Relaxed surfaces of LaN2Sr2Cl (P-3m1)

Miller indices refer to the conventional cell with roughly a = 3.8 Å, c = 10.1 Å. A slab's termination, or an adsorbate's site, needn't be the most stable one. Unless it was free, the lattice is the bulk crystal's, which may come from another functional.

A (01-12) slab (5 Cl, 5 La, 10 N and 10 Sr atoms), relaxed in r2SCAN:
30
Lattice="3.8282 0 0 0 12.0932 0 0 0 27.2894" pbc="T T F"
Cl 0 4.145 7.895
Sr 1.914 6.738 7.858
N 0 8.302 8.246
Sr 1.914 1.655 8.316
La 1.914 10.257 8.289
N 0 11.997 8.469
Sr 0 8.437 10.684
N 1.914 10.189 10.741
Cl 1.914 6.002 10.824
La 0 0.013 10.892
N 1.914 1.851 10.924
Sr 0 3.583 11.063
Sr 1.914 10.333 13.401
La 1.914 1.818 13.645
Cl 0 7.864 13.645
N 0 12.044 13.622
N 0 3.684 13.667
Sr 1.914 5.396 13.888
Sr 0 0.052 16.226
N 1.914 1.784 16.365
La 0 3.623 16.397
N 1.914 5.54 16.548
Cl 1.914 9.727 16.465
Sr 0 7.292 16.605
N 0 3.731 18.82
Sr 1.914 1.981 18.973
La 1.914 5.471 19.001
N 0 7.426 19.043
Sr 1.914 8.991 19.432
Cl 0 11.584 19.394

A (01-13) slab (10 Cl, 10 La, 20 N and 20 Sr atoms), relaxed in r2SCAN:
60
Lattice="7.6564 0 0 -1.9141 14.1846 0 0 0 27.4588" pbc="T T F"
Cl 0.033 3.148 7.71
Sr 1.877 1.017 8.578
Sr 5.826 1.028 8.576
N 1.965 13.605 9.045
N 5.777 13.574 9.085
La -0.145 11.824 9.229
La 3.677 11.847 9.222
Sr 0.118 8.319 9.45
Sr 3.943 8.34 9.457
N 2.047 9.946 9.572
N 5.893 9.931 9.569
Cl 1.996 5.919 10.055
Cl 5.776 5.918 10.058
Sr 0.017 3.551 10.782
Sr 3.843 3.579 10.896
N 1.94 1.823 11.063
N 5.74 1.822 11.061
La 3.801 0.021 11.408
La 5.71 14.161 11.451
N -0.059 12.282 11.66
N 3.785 12.288 11.661
Sr 5.708 10.549 11.938
Sr 1.882 10.563 11.939
Cl 0.012 8.197 12.484
Cl 3.833 8.2 12.49
Sr 1.921 5.883 13.207
Sr 5.777 5.883 13.204
N 0.012 4.152 13.373
N 3.841 4.158 13.365
La 1.914 2.325 13.729
La 5.742 2.325 13.729
N -0.013 0.491 14.094
N 3.816 0.497 14.086
Sr -0.007 12.951 14.252
Sr 3.794 12.951 14.255
Cl 1.902 10.637 14.975
Cl 5.737 10.634 14.969
Sr 0.032 8.271 15.52
Sr 3.862 8.285 15.521
N 5.785 6.546 15.798
N 1.973 6.552 15.798
La 3.86 4.673 16.008
La 0.027 4.628 16.051
N 1.888 2.826 16.396
N 5.745 2.828 16.398
Sr -0.015 1.07 16.563
Sr 3.811 1.098 16.677
Cl -0.082 12.914 17.404
Cl 3.794 12.915 17.401
N -0.133 8.887 17.887
N 3.677 8.903 17.89
Sr 1.796 10.514 18.009
Sr 5.627 10.494 18.001
La 2.059 7.01 18.23
La 5.893 6.987 18.237
N -0.051 5.228 18.414
N 3.794 5.26 18.373
Sr 1.951 3.632 18.88
Sr 5.658 3.621 18.883
Cl 3.795 1.501 19.748

A (0001) slab (4 Cl, 4 La, 8 N and 8 Sr atoms), relaxed in r2SCAN:
24
Lattice="3.8282 0 0 0 6.6306 0 0 0 35.8669" pbc="T T F"
Cl 0 6.61 8.04
Sr 0 2.13 10.025
Sr 1.914 5.574 9.987
N 0 4.3 11.347
N 1.914 1.076 11.384
La 1.914 3.434 12.829
La 0 0.125 12.923
N 0 2.154 14.408
N 1.914 5.511 14.378
Sr 0 4.428 15.725
Sr 1.914 1.132 15.761
Cl 1.914 3.33 17.928
Cl 0 6.615 17.939
Sr 0 2.183 20.106
Sr 1.914 5.518 20.142
N 1.914 1.162 21.458
N 0 4.435 21.489
La 1.914 3.191 22.944
La 0 6.512 23.038
N 0 2.239 24.483
N 1.914 5.646 24.52
Sr 1.914 1.185 25.842
Sr 0 4.372 25.879
Cl 1.914 3.336 27.827

A (01-11) slab (10 Cl, 10 La, 20 N and 20 Sr atoms), relaxed in r2SCAN:
60
Lattice="7.6564 0 0 -1.9141 10.643 0 0 0 31.3917" pbc="T T F"
Cl 0.204 5.073 7.622
Sr 2.04 7.385 8.221
Sr 6.023 7.361 8.202
N 4.067 8.635 8.99
N 0.203 8.744 9.03
La 1.781 10.63 9.588
La 5.614 10.573 9.574
N 1.962 1.58 10.197
N 5.799 1.575 10.195
Sr 0.038 3.302 10.275
Sr 3.856 3.287 10.528
Cl 1.978 5.739 10.831
Cl 5.775 5.722 10.799
Sr 0.002 8.194 11.42
Sr 3.828 8.168 11.388
N 1.888 9.859 11.914
N 5.711 9.851 11.906
La 1.875 1.067 12.576
La 5.737 1.058 12.569
N 3.835 2.813 13.054
N 0.01 2.779 13.168
Sr 1.915 4.434 13.691
Sr 5.756 4.431 13.685
Cl 0.005 6.854 14.134
Cl 3.835 6.855 14.132
Sr 1.911 9.319 14.502
Sr 5.733 9.31 14.511
N 1.908 0.262 15.165
N 5.746 0.266 15.173
La -0.002 2.068 15.678
La 3.831 2.063 15.714
N 1.92 3.869 16.227
N 5.739 3.865 16.219
Sr 0.003 5.455 16.889
Sr 3.838 5.463 16.881
Cl 1.909 7.92 17.258
Cl 5.736 7.918 17.26
Sr -0.001 10.34 17.7
Sr 3.815 10.343 17.707
N 3.818 1.352 18.224
N -0.007 1.318 18.338
La 1.953 3.064 18.816
La 5.748 3.073 18.823
N 0.026 4.915 19.478
N 3.859 4.923 19.485
Sr 1.912 6.58 19.971
Sr 5.742 6.605 20.004
Cl -0.064 9.035 20.561
Cl 3.795 9.052 20.593
Sr -0.028 0.844 20.863
Sr 3.79 0.829 21.116
N 1.866 2.551 21.195
N 5.686 2.556 21.197
La 0.133 4.144 21.804
La 3.956 4.201 21.818
N 1.711 6.03 22.362
N 5.503 6.139 22.402
Sr -0.126 7.389 23.171
Sr 3.548 7.413 23.19
Cl 1.71 9.701 23.77
